Relaxed structures: Cmcm NiB(111) on R-3m LaCuO2(01-12)

3 cells of NiB(111) on 2 of LaCuO2(01-12), with [1-10] along [2-1-10]; the film is strained by +2.4% and −4.1% in the plane and +1.4% along its normal. The learned potential PET-MAD placed the film on the substrate, for up to three pairs of terminations. DFT then relaxed up to 6 Å on each side of the interface, with the rest of the substrate held and the rest of the film rigid, and the same atoms of each slab alone.

The interface (36 B, 12 Cu, 12 La, 36 Ni and 24 O atoms), relaxed in r2SCAN+rVV10:
120
Lattice="3.8319 0 0 0 12.1079 0 0 0 43.2" pbc="T T F"
O 0.004 4.649 7.324
O 0.004 10.703 7.324
La 1.919 5.849 7.809
La 1.919 11.903 7.809
Cu 0.006 2.964 7.9
Cu 0.006 9.018 7.9
O 0.005 1.242 8.404
O 0.005 7.296 8.404
O 1.921 5.856 10.158
O 1.921 11.91 10.158
La 0 1.182 10.802
Cu 1.92 4.185 10.828
La 0 7.236 10.802
Cu 1.92 10.239 10.828
O 1.917 2.508 11.473
O 1.917 8.562 11.473
O 0 1.064 13.236
O 0 7.118 13.236
La 1.916 2.416 13.894
Cu 0 5.443 13.894
La 1.916 8.47 13.894
Cu 0 11.497 13.894
O 0 3.768 14.551
O 0 9.822 14.551
O 1.916 2.276 16.325
O 1.916 8.33 16.325
Cu 1.916 0.602 16.983
La 0 3.628 16.983
Cu 1.916 6.655 16.983
La 0 9.682 16.983
O 1.916 4.981 17.64
O 1.916 11.034 17.64
O 0.03 9.348 19.318
O 3.783 3.262 19.372
Cu 3.821 7.562 19.365
Cu 0.006 1.524 19.738
La 1.858 4.609 20.085
O 3.756 5.992 20.217
La 1.956 10.499 20.2
O 0.067 12.006 20.48
O 1.821 8.614 22.004
O 1.79 5.588 22.304
La 3.72 7.133 22.326
O 2.027 11.469 22.525
La 0.117 0.629 22.7
O 2.087 2.327 23.273
Cu 1.678 9.8 23.509
Cu 1.615 4.566 23.831
B 2.142 2.427 24.622
B 0.927 10.624 25.171
B 3.591 6.58 25.302
Ni 3.477 4.551 25.445
Ni 0.817 8.524 25.398
Ni 2.043 0.423 25.483
B 1.504 3.811 25.743
B 2.69 7.988 25.728
Ni 0.205 2.085 25.771
Ni 1.611 6.159 25.786
Ni 2.796 10.119 25.769
B 0.094 12.004 25.8
B 2.334 4.68 27.119
B 3.612 8.759 27.144
B 1.02 0.706 27.152
Ni 2.18 2.569 27.374
Ni 3.53 6.604 27.382
Ni 0.928 10.659 27.364
Ni 2.924 0.178 27.811
Ni 0.382 4.184 27.798
Ni 1.667 8.245 27.781
B 0.221 2.054 27.943
B 1.552 6.059 27.933
B 2.792 10.121 27.928
B 1.194 2.863 29.217
B 2.468 6.902 29.209
B 3.742 10.938 29.205
Ni 1.055 0.712 29.376
Ni 2.337 4.738 29.37
Ni 3.617 8.78 29.365
Ni 3.055 2.338 29.794
Ni 0.5 6.374 29.794
Ni 1.777 10.41 29.794
B 2.928 0.192 29.961
B 0.373 4.228 29.961
B 1.651 8.264 29.961
B 0.041 1.03 31.235
B 1.318 5.066 31.235
B 2.596 9.102 31.235
Ni 1.192 2.916 31.399
Ni 2.47 6.952 31.399
Ni 3.747 10.988 31.399
Ni 1.913 0.507 31.823
Ni 3.191 4.543 31.823
Ni 0.636 8.579 31.823
B 3.058 2.4 31.97
B 0.503 6.436 31.97
B 1.78 10.472 31.97
B 0.179 3.221 33.259
B 1.456 7.257 33.259
B 2.733 11.293 33.259
Ni 0.025 1.06 33.379
Ni 1.302 5.096 33.379
Ni 2.58 9.132 33.379
Ni 2.046 2.679 33.794
Ni 3.323 6.715 33.794
Ni 0.769 10.751 33.794
B 1.915 0.563 34.028
B 3.193 4.599 34.028
B 0.638 8.635 34.028
B 2.848 1.375 35.439
Ni 0.154 3.225 35.42
B 0.294 5.411 35.439
Ni 1.432 7.261 35.42
B 1.571 9.447 35.439
Ni 2.709 11.297 35.42
Ni 0.895 0.798 35.761
Ni 2.172 4.834 35.761
Ni 3.45 8.87 35.761
B 2.004 2.785 35.934
B 3.281 6.821 35.934
B 0.727 10.857 35.934

The strained slab of Cmcm NiB(111) alone (36 B and 36 Ni atoms), relaxed in r2SCAN+rVV10:
72
Lattice="3.8319 0 0 0 12.1079 0 0 0 24" pbc="T T F"
B 2.201 2.523 6.635
B 3.478 6.559 6.635
B 0.924 10.595 6.635
Ni 2.049 0.467 6.814
Ni 3.327 4.503 6.814
Ni 0.772 8.539 6.814
Ni 0.225 2.093 7.148
Ni 1.503 6.13 7.148
Ni 2.78 10.165 7.148
B 1.366 3.942 7.158
B 2.643 7.978 7.158
B 0.088 12.014 7.158
B 1.019 0.711 8.53
B 2.296 4.747 8.53
B 3.574 8.783 8.53
Ni 2.189 2.607 8.773
Ni 3.467 6.643 8.773
Ni 0.912 10.679 8.773
Ni 2.907 0.199 9.197
Ni 0.353 4.235 9.197
Ni 1.63 8.271 9.197
B 0.223 2.074 9.338
B 1.501 6.11 9.338
B 2.778 10.146 9.338
B 1.164 2.895 10.615
B 2.441 6.931 10.615
B 3.718 10.967 10.615
Ni 1.033 0.738 10.771
Ni 2.31 4.774 10.771
Ni 3.587 8.81 10.771
Ni 3.028 2.368 11.198
Ni 0.473 6.404 11.198
Ni 1.751 10.44 11.198
B 2.901 0.222 11.364
B 0.347 4.258 11.364
B 1.624 8.293 11.364
B 0.015 1.059 12.638
B 1.292 5.095 12.638
B 2.569 9.131 12.638
Ni 1.166 2.945 12.803
Ni 2.443 6.981 12.803
Ni 3.72 11.017 12.803
Ni 1.887 0.536 13.226
Ni 3.164 4.572 13.226
Ni 0.609 8.608 13.226
B 3.031 2.429 13.373
B 0.477 6.465 13.373
B 1.754 10.501 13.373
B 0.152 3.25 14.662
B 1.429 7.286 14.662
B 2.707 11.322 14.662
Ni 3.83 1.089 14.782
Ni 1.276 5.125 14.782
Ni 2.553 9.161 14.782
Ni 2.019 2.708 15.197
Ni 3.297 6.745 15.197
Ni 0.742 10.78 15.197
B 1.889 0.593 15.431
B 3.166 4.629 15.431
B 0.612 8.665 15.431
B 2.822 1.404 16.842
Ni 0.128 3.254 16.824
B 0.267 5.44 16.842
Ni 1.405 7.29 16.824
B 1.544 9.476 16.842
Ni 2.682 11.326 16.824
Ni 0.869 0.827 17.164
Ni 2.146 4.863 17.164
Ni 3.423 8.899 17.164
B 1.977 2.814 17.337
B 3.255 6.85 17.337
B 0.7 10.886 17.337
